Relaxed surfaces of BaTlPrSc2S4Se2 (Cc)

Miller indices refer to the conventional cell with roughly a = 11.4 Å, b = 12.1 Å, c = 8.1 Å, beta = 94.7°. A slab's termination, or an adsorbate's site, needn't be the most stable one. Unless it was free, the lattice is the bulk crystal's, which may come from another functional.

A (110) slab (4 Ba, 4 Pr, 16 S, 8 Sc, 8 Se and 4 Tl atoms), relaxed in r2SCAN with the first 21 atoms held:
44
Lattice="8.1012 0 0 0.4673 8.3291 0 0 0 31.8688" pbc="T T F"
S 1.951 3.67 12.141
Ba 6.543 7.243 12.265
S 4.943 1.697 12.785
Sc 4.22 4.099 13.251
S 3.606 6.572 13.366
Se 6.858 4.346 13.849
Ba 2.025 1.085 14.308
S 7.19 0.026 15.045
Sc 6.075 2.249 15.387
Tl 1.293 5.527 15.454
S 3.784 3.347 15.655
Tl 5.343 6.334 16.214
Se 0.295 2.911 16.827
Se 2.807 8.007 17.296
Sc 7.803 0.29 17.506
S 5.535 1.424 17.867
S 7.834 6.265 18.402
Pr 2.858 2.467 18.469
Se 4.345 5.121 18.908
Pr 6.909 3.509 19.451
Sc 2.025 6.599 19.481
Tl 5.804 6.299 8.079
Se 1.013 2.409 8.591
Se 3.203 7.458 8.978
Sc 0.236 0 9.29
S 5.999 0.82 9.568
S 8.273 5.841 10.076
Pr 3.318 1.803 10.279
Se 4.798 4.558 10.48
Pr 7.427 3.078 10.933
Sc 2.461 6.049 11.091
S 0.88 0.399 11.634
S 0.414 0.873 19.906
S 1.495 4.144 20.494
Ba 6.113 7.689 20.633
S 4.457 2.156 20.985
Sc 3.681 4.645 21.62
S 3.035 7.042 21.808
Se 6.493 4.743 22.251
Ba 1.492 1.573 22.588
Sc 5.441 2.56 23.185
S 6.786 0.585 23.507
S 3.376 3.627 23.935
Tl 0.646 6.215 23.861

A (010) slab (4 Ba, 4 Pr, 16 S, 8 Sc, 8 Se and 4 Tl atoms), relaxed in r2SCAN with the first 16 atoms held:
44
Lattice="8.1012 0 0 0.9346 11.4175 0 0 0 26.821" pbc="T T F"
S 4.251 6.277 11.406
S 6.002 3.349 11.522
Se 0.762 5.125 11.893
Ba 7.01 11.416 11.919
S 4.074 10.154 12.186
S 0.893 1.528 12.518
Pr 3.326 3.625 12.695
Tl 1.76 7.918 12.856
Tl 5.81 7.918 13.965
Pr 7.376 3.625 14.126
S 4.943 1.528 14.303
S 8.124 10.154 14.635
Se 4.813 5.125 14.928
Ba 2.96 11.416 14.901
S 1.951 3.349 15.299
S 8.301 6.277 15.415
Tl 5.511 2.207 8.079
S 5.7 7.172 8.363
S 7.772 4.423 8.582
Pr 7.685 9.261 8.611
Se 5.277 10.846 8.929
Ba 2.513 5.68 8.95
S 2.297 8.845 9.242
S 7.839 0.524 9.305
Se 2.838 2.571 9.85
Sc 2.051 -0.001 10.305
Sc 4.591 8.511 10.251
Sc 8.302 2.844 10.43
Sc 6.566 5.723 10.375
Se 7.227 8.281 11.187
Se 3.176 8.281 15.634
Sc 4.252 2.844 16.391
Sc 2.515 5.723 16.446
Sc 6.102 -0.001 16.516
Sc 8.641 8.511 16.57
Se 6.889 2.571 16.971
S 3.789 0.524 17.516
S 6.348 8.845 17.579
Ba 6.564 5.68 17.871
Se 1.226 10.846 17.892
S 3.722 4.423 18.239
Pr 3.634 9.261 18.21
S 1.649 7.172 18.458
Tl 1.46 2.207 18.742

A (110) slab (4 Ba, 4 Pr, 16 S, 8 Sc, 8 Se and 4 Tl atoms), relaxed in r2SCAN with the first 22 atoms held:
44
Lattice="8.1012 0 0 0.4673 8.3291 0 0 0 32.6288" pbc="T T F"
S 0.893 0.397 12.321
S 1.951 3.67 12.902
Ba 6.543 7.243 13.025
S 4.943 1.697 13.545
Sc 4.22 4.099 14.011
S 3.606 6.572 14.126
Se 6.858 4.346 14.609
Ba 2.025 1.085 15.069
S 7.19 0.026 15.805
Sc 6.075 2.249 16.147
Tl 1.293 5.527 16.214
S 3.784 3.347 16.415
Tl 5.343 6.334 16.974
Se 0.295 2.911 17.588
Se 2.807 8.007 18.056
Sc 7.803 0.29 18.266
S 5.535 1.424 18.627
Pr 2.858 2.467 19.23
S 7.834 6.265 19.162
Se 4.345 5.121 19.668
Pr 6.909 3.509 20.211
Sc 2.025 6.599 20.241
Tl 1.248 5.052 8.158
Tl 5.752 6.371 8.842
Se 0.994 2.42 9.33
Se 3.139 7.431 9.639
Sc 0.2 0.002 10.059
S 5.968 0.795 10.288
S 8.285 5.817 10.776
Pr 3.34 1.793 11.097
Se 4.767 4.544 11.123
Pr 7.342 3.035 11.896
Sc 2.512 6.024 11.921
S 0.45 0.915 20.593
S 1.484 4.165 21.15
Ba 6.195 7.683 21.623
S 4.417 2.149 21.672
Sc 3.649 4.645 22.426
S 3.119 7.075 22.415
Se 6.435 4.747 22.912
Ba 1.474 1.449 23.459
Sc 5.429 2.616 23.918
S 6.747 0.693 24.233
S 3.323 3.609 24.651

A (11-1) slab (4 Ba, 4 Pr, 16 S, 8 Sc, 8 Se and 4 Tl atoms), relaxed in r2SCAN with the first 18 atoms held:
44
Lattice="8.3422 0 0 -0.9303 11.2599 0 0 0 26.2482" pbc="T T F"
Se 5.192 5.431 10.822
S 6.598 0.167 11.053
S -0.202 3.412 11.254
Se 3.846 2.142 11.637
Pr 5.492 8.386 11.623
Se -0.037 7.276 12.148
Se 2.759 9.611 12.314
Ba 0.971 0.651 12.354
Tl 2.525 4.99 12.376
Pr 5.155 0.539 13.904
Ba 6.919 4.805 13.872
S 6.384 9.783 14.045
S 4.562 6.898 14.167
Tl 1.492 8.248 14.816
S 7.669 2.04 14.918
S 2.351 0.284 15.179
S 4.342 3.058 15.172
S 1.352 4.967 15.447
S 6.735 4.351 8.049
S 4.958 1.396 8.227
Ba 6.414 10.707 8.182
Pr 4.738 6.354 8.302
Tl 2.074 2.796 8.997
S 7.12 7.888 8.976
S 1.917 6.084 9.078
S 3.843 8.905 9.095
S 0.845 10.804 9.441
Sc -0.432 5.593 9.904
Sc 5.976 2.82 10.031
Sc 1.385 8.413 10.134
Sc 3.269 11.204 10.108
Sc 5.506 8.356 16.098
Sc 7.365 11.128 16.149
Sc 1.929 2.63 16.22
Sc 3.854 5.39 16.225
Se 4.691 10.926 16.775
S 6.303 5.455 16.941
S -0.633 8.836 17.205
Pr 6.004 2.641 17.335
Se 3.378 7.627 17.567
Se 0.335 1.617 18.168
Ba 0.651 6.082 18.175
Tl 1.978 10.434 18.222
Se 3.291 3.673 18.304

A (130) slab (6 Ba, 6 Pr, 24 S, 12 Sc, 12 Se and 6 Tl atoms), relaxed in r2SCAN with the first 27 atoms held:
66
Lattice="8.1012 0 0 1.4018 18.1685 0 0 0 29.1813" pbc="T T F"
Ba 7.478 17.67 12.427
S 0.893 1.142 12.48
Se 7.792 14.369 12.51
Sc 7.01 11.801 12.918
S 4.541 16.569 13.099
Pr 7.376 3.656 13.297
Se 3.274 8.642 13.439
Se 4.813 5.338 13.551
S 8.301 6.586 13.626
S 4.718 12.654 13.659
Sc 8.738 9.089 13.906
S 4.943 1.738 14.163
S 1.951 3.787 14.494
Se 1.229 11.731 14.502
Tl 2.227 14.685 14.477
Sc 2.492 6.389 14.738
S 6.469 9.932 14.746
Ba 2.025 0.497 15.238
S 8.592 17.387 15.408
Tl 6.278 15.055 15.523
Sc 4.22 3.66 15.677
Pr 3.793 10.584 15.759
Ba 6.543 6.907 16.238
Se 6.858 3.606 16.322
S 1.36 8.548 16.292
Sc 6.075 1.038 16.73
S 3.606 5.806 16.91
Tl 5.283 0.608 8.369
Se 2.675 1.214 9.568
Se 5.767 16.18 9.717
Pr 8.178 14.597 9.813
S 9.238 17.348 9.78
Sc 0.205 1.775 10.252
S 6.112 12.441 10.457
S 2.813 14.404 10.632
Se 0.955 4.29 10.757
Sc 3.441 17.06 10.837
S 5.976 2.42 10.883
Tl 1.681 7.19 10.92
S 8.224 9.922 11.597
Ba 2.927 11.37 11.551
Sc 5.107 14.363 11.768
Tl 5.899 7.716 11.858
Pr 3.313 2.93 12.016
Se 3.663 15.943 16.924
Pr 7.877 11.089 17.141
Se 5.368 12.726 17.355
S 3.798 1.846 17.477
S 8.822 13.94 17.466
S 5.392 9.204 17.81
Sc 9.107 16.462 17.785
Se 0.283 0.924 18.208
S 2.496 11.19 18.306
Tl 1.06 3.997 18.372
Sc 3.069 13.817 18.599
S 6.811 17.053 18.601
Ba 2.455 7.933 19.051
Pr 4.123 17.722 19.054
S 7.728 6.655 19.276
Sc 4.687 11.116 19.63
Sc 6.428 8.554 19.954
S 2.157 15.86 19.982
Se 7.478 10.901 20.119
Ba 7.197 14.178 20.068
S 4.318 13.28 20.693
S 4.387 9.095 21.134
